Relaxed structures from a DFT study of NO adsorbed on bare monoclinic HfO2(-111)

They can include metastable forms and reference structures, such as a clean host or a free molecule. Learned potentials proposed many of the starting structures, and made any amorphous part.

A slab (Hf36NO73, net moment 1 μB), relaxed in r2SCAN+rVV10 with the first 36 atoms held:
110
Lattice="11.8704 0 0 -4.9449 11.0328 0 0 0 26" pbc="T T F"
O 7.925 3.174 5
O 2.319 6.852 5
O -3.286 10.529 5
O 10.59 0.415 5.448
O 4.985 4.093 5.448
O -0.62 7.771 5.448
O 4.385 0.5 5.553
O -1.22 4.177 5.553
O 5.045 7.855 5.553
O 8.164 0.628 5.949
Hf 9.442 2.306 5.904
O 2.559 4.306 5.949
Hf 3.837 5.984 5.904
O -3.046 7.983 5.949
Hf -1.768 9.662 5.904
O 1.771 1.988 6.135
O 8.036 5.665 6.135
O 2.431 9.343 6.135
Hf 3.791 2.556 6.16
Hf -1.815 6.234 6.16
Hf 4.451 9.911 6.16
Hf 6.25 0.095 6.445
Hf 0.579 0.316 6.425
Hf 0.645 3.773 6.445
Hf 6.844 3.994 6.425
Hf 6.91 7.45 6.445
Hf 1.239 7.671 6.425
O 5.826 2.099 6.943
O 0.221 5.776 6.943
O 6.486 9.454 6.943
O -0.571 2.208 7.154
O 5.695 5.886 7.154
O 0.089 9.564 7.154
O 8.513 3.061 7.492
O 2.908 6.738 7.492
O -2.697 10.416 7.492
O 3.735 2.895 8.132
O -1.87 6.568 8.128
O 4.396 10.243 8.132
O 6.637 0.178 8.498
O 1.032 3.856 8.496
O 7.293 7.538 8.495
O 0.227 0.263 8.732
O 6.491 3.94 8.732
O 0.886 7.617 8.732
Hf 5.486 2.024 9.03
Hf -0.114 5.7 9.035
Hf 6.144 9.377 9.033
O 4.217 0.43 9.2
O -1.387 4.106 9.209
O 4.872 7.784 9.209
Hf -0.286 2.236 9.274
Hf 5.979 5.916 9.273
Hf 0.374 9.592 9.275
Hf 8.54 3.537 9.498
Hf 2.929 7.205 9.508
Hf -2.671 10.898 9.499
O 9.639 1.667 9.568
O 4.041 5.346 9.579
O -1.57 9.03 9.572
Hf 8.371 0.074 9.742
Hf 2.762 3.76 9.749
Hf -2.84 7.435 9.735
O 1.765 1.843 10.047
O 8.03 5.515 10.04
O 2.423 9.185 10.05
O 7.221 1.917 10.277
O 1.614 5.593 10.281
O -3.99 9.278 10.277
O 4.517 2.884 10.639
O -1.095 6.579 10.627
O 5.181 10.246 10.646
O -0.272 2.677 11.287
O 6.014 6.398 11.281
O 0.396 10.06 11.287
O 8.826 3.565 11.617
O 3.212 7.232 11.642
O -2.389 10.93 11.62
O 2.432 3.684 11.845
O -3.178 7.36 11.828
O 3.086 11.029 11.831
Hf 7.613 1.999 12.327
Hf 7.677 5.46 12.35
Hf -3.598 9.366 12.328
Hf 1.409 1.786 12.356
Hf 2.003 5.678 12.376
Hf 2.067 9.13 12.352
Hf 4.479 3.207 12.605
O 6.494 3.783 12.643
Hf -1.153 6.897 12.597
O 0.864 7.463 12.647
Hf 5.124 10.578 12.616
O 0.223 0.115 12.666
O 0.044 5.14 12.729
O 5.7 1.463 12.824
O 6.359 8.832 12.824
Hf -1.2 3.468 12.858
Hf 5.092 7.158 12.865
Hf -0.53 10.819 12.874
O 9.47 1.594 13.228
O 3.948 5.257 13.207
O -1.742 8.963 13.226
O 3.272 1.682 13.335
O -2.345 5.364 13.336
O 3.932 9.04 13.327
O 0.332 2.633 13.777
O 6.606 6.29 13.775
O 0.989 9.954 13.778
N 2.002 5.336 14.716
O 2.016 4.615 15.602

A slab (Hf36NO73, net moment 1 μB), relaxed in r2SCAN+rVV10 with the first 36 atoms held:
110
Lattice="11.8704 0 0 -4.9449 11.0328 0 0 0 26" pbc="T T F"
O 7.925 3.174 5
O 2.319 6.852 5
O -3.286 10.529 5
O 10.59 0.415 5.448
O 4.985 4.093 5.448
O -0.62 7.771 5.448
O 4.385 0.5 5.553
O -1.22 4.177 5.553
O 5.045 7.855 5.553
O 8.164 0.628 5.949
Hf 9.442 2.306 5.904
O 2.559 4.306 5.949
Hf 3.837 5.984 5.904
O -3.046 7.983 5.949
Hf -1.768 9.662 5.904
O 1.771 1.988 6.135
O 8.036 5.665 6.135
O 2.431 9.343 6.135
Hf 3.791 2.556 6.16
Hf -1.815 6.234 6.16
Hf 4.451 9.911 6.16
Hf 6.25 0.095 6.445
Hf 0.579 0.316 6.425
Hf 0.645 3.773 6.445
Hf 6.844 3.994 6.425
Hf 6.91 7.45 6.445
Hf 1.239 7.671 6.425
O 5.826 2.099 6.943
O 0.221 5.776 6.943
O 6.486 9.454 6.943
O -0.571 2.208 7.154
O 5.695 5.886 7.154
O 0.089 9.564 7.154
O 8.513 3.061 7.492
O 2.908 6.738 7.492
O -2.697 10.416 7.492
O 3.736 2.887 8.132
O -1.87 6.572 8.132
O 4.395 10.245 8.128
O 6.633 0.182 8.495
O 1.032 3.855 8.498
O 7.297 7.533 8.496
O 0.226 0.262 8.733
O 6.492 3.941 8.732
O 0.886 7.617 8.732
Hf 5.484 2.022 9.033
Hf -0.12 5.701 9.03
Hf 6.151 9.377 9.035
O 4.212 0.429 9.21
O -1.388 4.108 9.2
O 4.878 7.784 9.209
Hf -0.287 2.237 9.275
Hf 5.979 5.914 9.274
Hf 0.374 9.594 9.273
Hf 8.539 3.542 9.499
Hf 2.935 7.215 9.498
Hf -2.676 10.883 9.508
O 9.64 1.675 9.572
O 4.034 5.345 9.568
O -1.565 9.024 9.579
Hf 8.37 0.08 9.735
Hf 2.766 3.751 9.742
Hf -2.844 7.437 9.749
O 8.03 5.52 10.048
O 2.424 9.192 10.04
O 1.763 1.829 10.05
O 7.221 1.923 10.277
O 1.616 5.595 10.277
O -3.991 9.271 10.282
O 4.521 2.891 10.646
O -1.088 6.562 10.639
O 5.17 10.257 10.627
O -0.265 2.704 11.287
O 5.993 6.354 11.287
O 0.409 10.075 11.28
O 8.821 3.575 11.62
O 3.221 7.243 11.617
O -2.393 10.909 11.642
O 8.032 0.005 11.828
O 2.426 3.674 11.831
O -3.173 7.361 11.845
Hf 7.612 2.011 12.328
Hf 2.007 5.676 12.327
Hf 2.072 9.137 12.35
Hf 1.407 1.775 12.352
Hf 7.675 5.463 12.356
Hf -3.602 9.355 12.376
O 0.204 0.107 12.648
Hf 4.463 3.223 12.616
Hf -1.127 6.884 12.606
O 0.889 7.46 12.644
Hf 5.112 10.574 12.597
O 6.488 3.792 12.667
O 6.309 8.817 12.728
O 5.698 1.477 12.823
O 0.095 5.14 12.824
Hf -1.191 3.464 12.874
Hf 5.065 7.146 12.859
Hf -0.513 10.835 12.865
O 9.469 1.608 13.226
O 3.864 5.271 13.228
O -1.657 8.934 13.207
O 3.272 1.685 13.327
O -2.333 5.359 13.335
O 3.92 9.041 13.336
O 0.328 2.599 13.778
O 6.598 6.31 13.777
O 1.001 9.968 13.775
N -3.606 9.018 14.718
O -3.594 8.297 15.605

A slab (Hf36NO73, net moment 1 μB), relaxed in r2SCAN+rVV10 with the first 36 atoms held:
110
Lattice="11.8704 0 0 -4.9449 11.0328 0 0 0 26" pbc="T T F"
O 7.925 3.174 5
O 2.319 6.852 5
O -3.286 10.529 5
O 10.59 0.415 5.448
O 4.985 4.093 5.448
O -0.62 7.771 5.448
O 4.385 0.5 5.553
O -1.22 4.177 5.553
O 5.045 7.855 5.553
O 8.164 0.628 5.949
Hf 9.442 2.306 5.904
O 2.559 4.306 5.949
Hf 3.837 5.984 5.904
O -3.046 7.983 5.949
Hf -1.768 9.662 5.904
O 1.771 1.988 6.135
O 8.036 5.665 6.135
O 2.431 9.343 6.135
Hf 3.791 2.556 6.16
Hf -1.815 6.234 6.16
Hf 4.451 9.911 6.16
Hf 6.25 0.095 6.445
Hf 0.579 0.316 6.425
Hf 0.645 3.773 6.445
Hf 6.844 3.994 6.425
Hf 6.91 7.45 6.445
Hf 1.239 7.671 6.425
O 5.826 2.099 6.943
O 0.221 5.776 6.943
O 6.486 9.454 6.943
O -0.571 2.208 7.154
O 5.695 5.886 7.154
O 0.089 9.564 7.154
O 8.513 3.061 7.492
O 2.908 6.738 7.492
O -2.697 10.416 7.492
O 3.738 2.891 8.131
O -1.87 6.564 8.131
O 4.395 10.244 8.13
O 6.636 0.182 8.497
O 1.03 3.859 8.498
O 7.296 7.535 8.496
O 0.225 0.263 8.735
O 6.491 3.939 8.733
O 0.884 7.616 8.731
Hf 5.487 2.024 9.032
Hf -0.119 5.701 9.032
Hf 6.146 9.379 9.032
O 4.216 0.43 9.2
O -1.388 4.106 9.212
O 4.875 7.785 9.201
Hf -0.288 2.24 9.287
Hf 5.978 5.915 9.274
Hf 0.373 9.593 9.273
Hf 8.541 3.536 9.502
Hf 2.934 7.215 9.5
Hf -2.672 10.893 9.497
O 9.639 1.669 9.571
O 4.037 5.347 9.574
O -1.57 9.025 9.572
Hf 8.371 0.075 9.74
Hf 2.767 3.755 9.74
Hf -2.84 7.433 9.74
O 1.767 1.838 10.039
O 8.026 5.512 10.045
O 2.42 9.19 10.04
O 7.223 1.921 10.279
O 1.615 5.596 10.278
O -3.99 9.275 10.276
O 4.518 2.886 10.643
O -1.087 6.569 10.641
O 5.176 10.242 10.642
O -0.272 2.68 11.301
O 5.999 6.388 11.283
O 0.393 10.062 11.284
O 8.832 3.568 11.635
O 3.214 7.243 11.622
O -2.393 10.925 11.619
O 2.426 3.677 11.828
O -3.183 7.361 11.824
O 3.079 11.027 11.825
Hf 1.41 1.772 12.335
Hf 7.612 1.997 12.329
Hf 7.669 5.46 12.345
Hf 2.001 5.678 12.33
Hf 2.067 9.135 12.349
Hf -3.606 9.359 12.329
Hf 4.463 3.218 12.613
O 6.485 3.785 12.642
Hf -1.146 6.906 12.61
O 0.877 7.462 12.647
Hf 5.12 10.573 12.612
O 0.218 0.104 12.656
O 5.697 1.468 12.827
O 0.082 5.145 12.824
O 6.351 8.82 12.822
Hf -1.201 3.487 12.907
Hf 5.072 7.147 12.871
Hf -0.53 10.826 12.87
O 9.47 1.572 13.219
O 3.863 5.274 13.226
O -1.741 8.956 13.223
O 3.273 1.679 13.322
O -2.347 5.385 13.318
O 3.925 9.036 13.328
O 0.366 2.598 13.782
O 6.589 6.277 13.775
O 0.987 9.957 13.775
N -1.321 3.484 15.337
O 10.235 2.764 16.168

A slab (Hf36NO73, net moment 1 μB), relaxed in r2SCAN+rVV10 with the first 36 atoms held:
110
Lattice="11.8704 0 0 -4.9449 11.0328 0 0 0 26" pbc="T T F"
O 7.925 3.174 5
O 2.319 6.852 5
O -3.286 10.529 5
O 10.59 0.415 5.448
O 4.985 4.093 5.448
O -0.62 7.771 5.448
O 4.385 0.5 5.553
O -1.22 4.177 5.553
O 5.045 7.855 5.553
O 8.164 0.628 5.949
Hf 9.442 2.306 5.904
O 2.559 4.306 5.949
Hf 3.837 5.984 5.904
O -3.046 7.983 5.949
Hf -1.768 9.662 5.904
O 1.771 1.988 6.135
O 8.036 5.665 6.135
O 2.431 9.343 6.135
Hf 3.791 2.556 6.16
Hf -1.815 6.234 6.16
Hf 4.451 9.911 6.16
Hf 6.25 0.095 6.445
Hf 0.579 0.316 6.425
Hf 0.645 3.773 6.445
Hf 6.844 3.994 6.425
Hf 6.91 7.45 6.445
Hf 1.239 7.671 6.425
O 5.826 2.099 6.943
O 0.221 5.776 6.943
O 6.486 9.454 6.943
O -0.571 2.208 7.154
O 5.695 5.886 7.154
O 0.089 9.564 7.154
O 8.513 3.061 7.492
O 2.908 6.738 7.492
O -2.697 10.416 7.492
O 3.736 2.893 8.131
O -1.866 6.573 8.13
O 4.397 10.252 8.132
O 6.639 0.181 8.497
O 1.033 3.859 8.496
O 7.296 7.537 8.496
O 0.226 0.264 8.734
O 6.489 3.94 8.734
O 0.886 7.618 8.734
Hf 5.487 2.022 9.032
Hf -0.118 5.701 9.033
Hf 6.142 9.383 9.039
O 4.215 0.43 9.194
O -1.393 4.11 9.186
O 4.873 7.785 9.192
Hf -0.289 2.241 9.273
Hf 5.979 5.92 9.273
Hf 0.376 9.596 9.274
Hf 8.539 3.542 9.497
Hf 2.934 7.217 9.501
Hf -2.67 10.892 9.498
O 9.646 1.673 9.586
O 4.038 5.348 9.579
O -1.564 9.025 9.578
Hf 2.768 3.757 9.741
Hf -2.838 7.432 9.738
Hf 8.378 0.073 9.751
O 1.76 1.838 10.045
O 8.025 5.519 10.036
O 2.422 9.194 10.044
O 7.222 1.918 10.276
O 1.615 5.596 10.28
O -3.985 9.272 10.271
O 4.513 2.881 10.645
O -1.09 6.555 10.647
O 5.167 10.229 10.652
O -0.25 2.756 11.276
O 6.007 6.406 11.28
O 0.403 10.08 11.282
O 8.821 3.584 11.614
O 3.219 7.248 11.62
O -2.374 10.927 11.617
O 8.032 0.003 11.844
O 2.427 3.682 11.832
O -3.178 7.359 11.827
Hf 1.414 1.782 12.325
Hf 7.601 2.014 12.322
Hf 7.673 5.467 12.344
Hf 2.004 5.684 12.331
Hf 2.071 9.14 12.349
Hf -3.603 9.36 12.319
O 0.216 0.122 12.542
Hf 4.459 3.225 12.615
O 6.477 3.797 12.627
Hf -1.141 6.902 12.616
O 0.875 7.469 12.627
Hf 5.117 10.583 12.647
O 5.691 1.478 12.841
O 6.362 8.836 12.842
Hf -1.2 3.479 12.862
O 0.097 5.149 12.859
Hf 5.079 7.157 12.872
Hf -0.528 10.829 12.871
O 9.46 1.63 13.202
O 3.868 5.281 13.224
O -1.738 8.955 13.22
O 3.26 1.686 13.325
O -2.337 5.363 13.322
O 3.926 9.03 13.332
O 0.304 2.559 13.778
O 6.594 6.281 13.773
O 0.987 9.954 13.775
O 6.04 11.006 15.013
N 11.041 0.999 15.545

A slab (Hf36NO73, net moment 1 μB), relaxed in r2SCAN+rVV10 with the first 36 atoms held:
110
Lattice="11.8704 0 0 -4.9449 11.0328 0 0 0 26" pbc="T T F"
O 7.925 3.174 5
O 2.319 6.852 5
O -3.286 10.529 5
O 10.59 0.415 5.448
O 4.985 4.093 5.448
O -0.62 7.771 5.448
O 4.385 0.5 5.553
O -1.22 4.177 5.553
O 5.045 7.855 5.553
O 8.164 0.628 5.949
Hf 9.442 2.306 5.904
O 2.559 4.306 5.949
Hf 3.837 5.984 5.904
O -3.046 7.983 5.949
Hf -1.768 9.662 5.904
O 1.771 1.988 6.135
O 8.036 5.665 6.135
O 2.431 9.343 6.135
Hf 3.791 2.556 6.16
Hf -1.815 6.234 6.16
Hf 4.451 9.911 6.16
Hf 6.25 0.095 6.445
Hf 0.579 0.316 6.425
Hf 0.645 3.773 6.445
Hf 6.844 3.994 6.425
Hf 6.91 7.45 6.445
Hf 1.239 7.671 6.425
O 5.826 2.099 6.943
O 0.221 5.776 6.943
O 6.486 9.454 6.943
O -0.571 2.208 7.154
O 5.695 5.886 7.154
O 0.089 9.564 7.154
O 8.513 3.061 7.492
O 2.908 6.738 7.492
O -2.697 10.416 7.492
O 3.739 2.897 8.13
O -1.87 6.575 8.132
O 4.398 10.248 8.131
O 6.637 0.182 8.495
O 1.031 3.859 8.497
O 7.301 7.537 8.499
O 0.225 0.261 8.735
O 6.492 3.942 8.735
O 0.886 7.62 8.733
Hf 5.486 2.024 9.032
Hf -0.125 5.705 9.039
Hf 6.149 9.377 9.033
O 4.212 0.432 9.189
O -1.393 4.106 9.191
O 4.874 7.786 9.192
Hf -0.287 2.241 9.272
Hf 5.98 5.92 9.274
Hf 0.373 9.595 9.273
Hf 8.539 3.54 9.5
Hf 2.934 7.217 9.499
Hf -2.671 10.895 9.499
O 9.643 1.67 9.578
O 4.04 5.349 9.579
O -1.566 9.028 9.585
Hf 8.372 0.078 9.74
Hf 2.766 3.756 9.738
Hf -2.828 7.427 9.755
O 1.762 1.84 10.039
O 2.421 9.194 10.043
O 8.026 5.518 10.051
O 7.218 1.917 10.277
O 1.618 5.596 10.274
O -3.989 9.271 10.284
O 4.513 2.881 10.645
O -1.093 6.55 10.649
O 5.173 10.236 10.645
O -0.258 2.729 11.28
O 6.007 6.41 11.281
O 0.406 10.101 11.276
O 8.822 3.563 11.613
O 3.226 7.25 11.618
O -2.389 10.934 11.618
O 8.033 0.007 11.832
O 2.425 3.685 11.828
O -3.166 7.365 11.856
Hf 1.409 1.791 12.344
Hf 7.608 2.008 12.327
Hf 7.672 5.463 12.347
Hf 2 5.688 12.321
Hf 2.067 9.142 12.338
Hf -3.61 9.372 12.331
O 0.211 0.121 12.627
Hf 4.461 3.231 12.613
O 6.48 3.797 12.624
O 0.875 7.475 12.582
Hf 5.118 10.581 12.614
Hf -1.149 6.892 12.658
O 6.353 8.837 12.843
O 5.699 1.485 12.851
Hf -1.192 3.469 12.87
O 0.094 5.155 12.856
Hf 5.074 7.155 12.87
Hf -0.529 10.845 12.863
O 9.472 1.605 13.226
O 3.865 5.284 13.223
O -1.744 9.003 13.242
O 3.268 1.693 13.324
O -2.346 5.332 13.322
O 3.922 9.043 13.326
O 0.327 2.601 13.773
O 6.59 6.281 13.773
O 0.975 9.947 13.772
N -0.814 7.39 15.041
O 0.085 7.74 15.652
